Relaxed structures: Fm-3m NaBr(100) on Fm-3m CrN(100)

2 cells of NaBr(100) on 2 of CrN(100), with [010] along [01-1]; the film is strained by +1.4% and −2.1% in the plane and +0.4% along its normal. The learned potential PET-MAD placed the film on the substrate, for up to three pairs of terminations. DFT then relaxed up to 6 Å on each side of the interface, with the rest of the substrate held and the rest of the film rigid, and the same atoms of each slab alone.

The interface (14 Br, 44 Cr, 44 N and 14 Na atoms), relaxed in r2SCAN+rVV10:
116
Lattice="0 5.7655 0 -5.9706 0 0 0 0 56" pbc="T T F"
N -4.478 0.397 7.15
N -1.493 0.397 7.15
Cr -2.985 1.839 7.15
Cr 0 1.839 7.15
N -4.478 3.28 7.15
N -1.493 3.28 7.15
Cr -2.985 4.721 7.15
Cr 0 4.721 7.15
Cr -4.478 0.502 9.223
Cr -1.493 0.502 9.223
N -2.985 1.943 9.223
N 0 1.943 9.223
Cr -4.478 3.385 9.223
Cr -1.493 3.385 9.223
N -2.985 4.826 9.223
N 0 4.826 9.223
N -4.478 0.606 11.295
N -1.493 0.606 11.295
Cr -2.985 2.048 11.295
Cr 0 2.048 11.295
N -4.478 3.489 11.295
N -1.493 3.489 11.295
Cr -2.985 4.93 11.295
Cr 0 4.93 11.295
Cr -4.478 0.711 13.367
Cr -1.493 0.711 13.367
N -2.985 2.152 13.367
N 0 2.152 13.367
Cr -4.478 3.593 13.367
Cr -1.493 3.593 13.367
N -2.985 5.035 13.367
N 0 5.035 13.367
N -4.478 0.815 15.44
N -1.493 0.815 15.44
Cr -2.985 2.256 15.44
Cr 0 2.256 15.44
N -4.478 3.698 15.44
N -1.493 3.698 15.44
Cr -2.985 5.139 15.44
Cr 0 5.139 15.44
Cr -4.478 0.919 17.512
Cr -1.493 0.919 17.512
N -2.985 2.361 17.512
N 0 2.361 17.512
Cr -4.478 3.802 17.512
Cr -1.493 3.802 17.512
N -2.985 5.244 17.512
N 0 5.244 17.512
N -4.478 1.024 19.584
N -1.493 1.024 19.584
Cr -2.985 2.465 19.584
Cr 0 2.465 19.584
N -4.478 3.906 19.584
N -1.493 3.906 19.584
Cr -2.985 5.348 19.584
Cr 0 5.348 19.584
Cr -4.478 1.128 21.657
Cr -1.493 1.128 21.657
N -2.985 2.57 21.657
N 0 2.57 21.657
Cr -4.478 4.011 21.657
Cr -1.493 4.011 21.657
N -2.985 5.452 21.657
N 0 5.452 21.657
N -4.477 1.231 23.713
N -1.495 1.231 23.713
Cr -2.986 2.675 23.705
Cr -0.001 2.671 23.725
N -4.48 4.114 23.713
N -1.492 4.114 23.713
Cr -2.986 5.554 23.725
Cr 0 5.558 23.705
Cr -4.478 1.349 25.8
Cr -1.495 1.349 25.8
N -2.986 2.757 25.802
N -0.001 2.768 25.833
Cr -4.48 4.232 25.801
Cr -1.493 4.232 25.8
N -0.001 5.639 25.802
N -2.986 5.65 25.833
Cr -0.001 0.021 27.743
Cr -2.986 2.904 27.743
N -4.476 1.438 27.845
N -1.497 1.437 27.844
N -4.483 4.32 27.845
N -1.491 4.321 27.845
Cr -2.987 0.007 27.865
Cr -0.002 2.89 27.865
Br -0.028 2.834 30.905
Br -3.011 5.717 30.904
Na -3.019 2.829 31.015
Na -0.03 5.712 31.015
Br -3.014 2.83 33.948
Na -0.029 2.83 33.92
Na -3.013 5.713 33.92
Br -0.028 5.713 33.948
Na -3.015 2.829 36.898
Br -0.029 2.829 36.898
Br -3.015 5.712 36.898
Na -0.029 5.712 36.898
Br -3.015 2.829 39.855
Na -0.029 2.829 39.855
Na -3.015 5.712 39.855
Br -0.029 5.712 39.855
Na -3.015 2.829 42.812
Br -0.029 2.829 42.812
Br -3.015 5.712 42.812
Na -0.029 5.712 42.812
Br -3.013 2.83 45.751
Na -0.017 2.834 45.787
Na -3.002 5.717 45.787
Br -0.027 5.713 45.751
Na -3.009 2.83 48.654
Na -0.024 5.713 48.654
Br -0.024 2.828 48.787
Br -3.01 5.711 48.787

The strained slab of Fm-3m NaBr(100) alone (14 Br and 14 Na atoms), relaxed in r2SCAN+rVV10:
28
Lattice="0 5.7655 0 -5.9706 0 0 0 0 32" pbc="T T F"
Br -0.023 2.81 7.067
Br -3.006 5.695 7.079
Na -3.005 2.816 7.208
Na -0.015 5.693 7.212
Br -3.014 2.815 10.101
Na -0.023 2.811 10.058
Na -3.008 5.697 10.06
Br -0.03 5.692 10.109
Na -3.021 2.822 13.043
Br -0.036 2.822 13.043
Br -3.021 5.705 13.043
Na -0.036 5.705 13.043
Br -3.021 2.822 16
Na -0.036 2.822 16
Na -3.021 5.705 16
Br -0.036 5.705 16
Na -3.021 2.822 18.957
Br -0.036 2.822 18.957
Br -3.021 5.705 18.957
Na -0.036 5.705 18.957
Br -3.019 2.823 21.897
Na -0.023 2.828 21.933
Na -3.009 5.71 21.933
Br -0.034 5.706 21.897
Na -3.015 2.823 24.799
Na -0.03 5.706 24.799
Br -0.031 2.822 24.933
Br -3.016 5.705 24.933
